Relaxed structures: P63/mmc Mg(0001) on I4/mmm Y2BiO2(103)

12 cells of Mg(0001) on 3 of Y2BiO2(103), with [1-210] along [3-1-1]; the film is strained by +4.6% and −4.6% in the plane and −0.2% along its normal. The learned potential PET-MAD placed the film on the substrate, for up to three pairs of terminations. DFT then relaxed up to 6 Å on each side of the interface, with the rest of the substrate held and the rest of the film rigid, and the same atoms of each slab alone.

The interface (Bi12Mg60O24Y24), relaxed in r2SCAN+rVV10:
120
Lattice="1.9276 8.8509 0 -11.5655 0 0 0 0 35.84" pbc="T T F"
O -7.711 3.675 6.51
O -3.855 3.675 6.51
O 0 3.675 6.51
Y -9.641 4.497 7.201
Y -5.785 4.497 7.201
Y -1.93 4.497 7.201
Bi -7.725 7.44 7.319
Bi -3.87 7.44 7.319
Bi -0.015 7.44 7.319
Y -7.713 1.634 7.38
Y -3.857 1.634 7.38
Y -0.002 1.634 7.38
O -9.64 2.465 8.018
O -5.785 2.465 8.018
O -1.929 2.465 8.018
O -7.711 1.284 9.519
O -3.856 1.284 9.519
O -0.001 1.284 9.519
Bi -7.71 5.031 10.206
Bi -3.854 5.031 10.206
Bi 0.001 5.031 10.206
Y -9.641 8.012 10.217
Y -5.785 8.012 10.217
Y -1.93 8.012 10.217
Y -9.641 2.106 10.255
Y -5.786 2.106 10.255
Y -1.93 2.106 10.255
O -9.64 0.008 10.941
O -5.785 0.008 10.941
O -1.929 0.008 10.941
O -9.636 7.528 12.423
O -5.797 7.526 12.399
O -1.927 7.53 12.409
Bi -3.82 2.422 13.116
Y -9.63 5.405 13.138
Y -5.809 5.404 13.059
Y -1.927 5.404 13.058
Y -3.864 8.345 13.11
Y -7.707 8.361 13.113
Y -0.002 8.36 13.108
Bi -7.813 2.433 13.166
Bi 0.124 2.402 13.236
O -3.871 6.213 13.793
O 0.004 6.232 13.839
O -7.723 6.248 13.895
O -5.783 4.823 15.227
O -1.944 4.907 15.247
O -9.629 4.895 15.4
Y -5.737 2.702 15.852
Y -1.941 2.82 15.931
Y -3.89 5.676 15.928
Y -7.65 5.636 16.025
Y -0.035 5.729 15.973
Y -9.662 2.833 16.176
Bi -5.779 8.565 16.222
Bi -2.141 8.581 16.268
Bi 1.353 8.707 16.402
O -3.857 3.542 16.73
O -7.593 3.473 16.764
O -0.099 3.659 16.854
Mg -7.046 3.312 18.738
Mg -3.781 3.786 18.732
Mg -0.45 4.256 18.8
Mg -8.332 8.221 18.888
Mg -4.21 0.844 19.047
Mg -7.259 0.327 19.1
Mg -1.119 1.378 19.108
Mg -5.952 6.162 19.085
Mg -2.82 6.676 19.057
Mg 0.154 7.309 19.072
Mg -9.138 5.344 19.275
Mg -9.728 2.277 19.477
Mg -5.048 2.479 21.498
Mg -1.997 3.178 21.492
Mg -2.596 0.204 21.607
Mg -7.376 4.692 21.644
Mg -4.316 5.377 21.626
Mg -1.262 6.089 21.644
Mg -6.76 7.678 21.601
Mg -3.694 8.327 21.596
Mg -11.116 0.998 21.71
Mg -10.51 3.995 21.721
Mg -9.781 6.941 21.691
Mg -8.004 1.76 21.752
Mg -7.312 0.101 24.217
Mg -4.26 0.838 24.217
Mg -1.208 1.576 24.217
Mg -9.721 2.313 24.217
Mg -6.669 3.051 24.217
Mg -3.617 3.789 24.217
Mg -0.565 4.526 24.217
Mg -9.079 5.264 24.217
Mg -6.027 6.001 24.217
Mg -2.975 6.739 24.217
Mg 0.077 7.477 24.217
Mg -8.436 8.214 24.217
Mg -2.564 0.276 26.805
Mg -11.077 1.013 26.805
Mg -8.025 1.751 26.805
Mg -4.973 2.488 26.805
Mg -1.921 3.226 26.805
Mg -10.434 3.963 26.805
Mg -7.383 4.701 26.805
Mg -4.33 5.439 26.805
Mg -1.278 6.176 26.805
Mg -9.792 6.914 26.805
Mg -6.74 7.651 26.805
Mg -3.688 8.389 26.805
Mg -7.31 0.105 29.414
Mg -4.258 0.843 29.414
Mg -1.206 1.581 29.414
Mg -9.719 2.318 29.414
Mg -6.667 3.056 29.414
Mg -3.615 3.793 29.414
Mg -0.563 4.531 29.414
Mg -9.077 5.268 29.414
Mg -6.025 6.006 29.414
Mg -2.973 6.744 29.414
Mg 0.08 7.481 29.414
Mg -8.434 8.219 29.414

The strained slab of P63/mmc Mg(0001) alone (Mg60), relaxed in r2SCAN+rVV10:
60
Lattice="1.9276 8.8509 0 -11.5655 0 0 0 0 24" pbc="T T F"
Mg -7.3 0.119 6.809
Mg -4.248 0.854 6.812
Mg -1.199 1.592 6.807
Mg -9.71 2.33 6.809
Mg -6.658 3.072 6.818
Mg -3.606 3.805 6.809
Mg -0.557 4.543 6.806
Mg -9.073 5.278 6.802
Mg -6.022 6.022 6.807
Mg -2.968 6.756 6.804
Mg 0.086 7.493 6.806
Mg -8.426 8.232 6.807
Mg -2.595 0.248 9.42
Mg -11.111 0.989 9.419
Mg -8.059 1.724 9.418
Mg -5.005 2.457 9.42
Mg -1.954 3.198 9.418
Mg -10.467 3.939 9.415
Mg -7.418 4.678 9.415
Mg -4.368 5.41 9.414
Mg -1.315 6.149 9.415
Mg -9.827 6.889 9.416
Mg -6.773 7.626 9.42
Mg -3.721 8.361 9.416
Mg -7.316 0.106 12.001
Mg -4.264 0.844 12.001
Mg -1.212 1.581 12.001
Mg -9.725 2.319 12.001
Mg -6.673 3.056 12.001
Mg -3.621 3.794 12.001
Mg -0.569 4.531 12.001
Mg -9.083 5.269 12.001
Mg -6.031 6.006 12.001
Mg -2.979 6.744 12.001
Mg 0.073 7.482 12.001
Mg -8.44 8.219 12.001
Mg -2.568 0.281 14.589
Mg -11.081 1.018 14.589
Mg -8.029 1.756 14.589
Mg -4.977 2.493 14.589
Mg -1.925 3.231 14.589
Mg -10.438 3.969 14.589
Mg -7.387 4.706 14.589
Mg -4.335 5.444 14.589
Mg -1.282 6.181 14.589
Mg -9.796 6.919 14.589
Mg -6.744 7.657 14.589
Mg -3.692 8.394 14.589
Mg -7.314 0.111 17.198
Mg -4.262 0.848 17.198
Mg -1.21 1.586 17.198
Mg -9.723 2.323 17.198
Mg -6.671 3.061 17.198
Mg -3.619 3.798 17.198
Mg -0.567 4.536 17.198
Mg -9.081 5.274 17.198
Mg -6.029 6.011 17.198
Mg -2.977 6.749 17.198
Mg 0.075 7.486 17.198
Mg -8.438 8.224 17.198
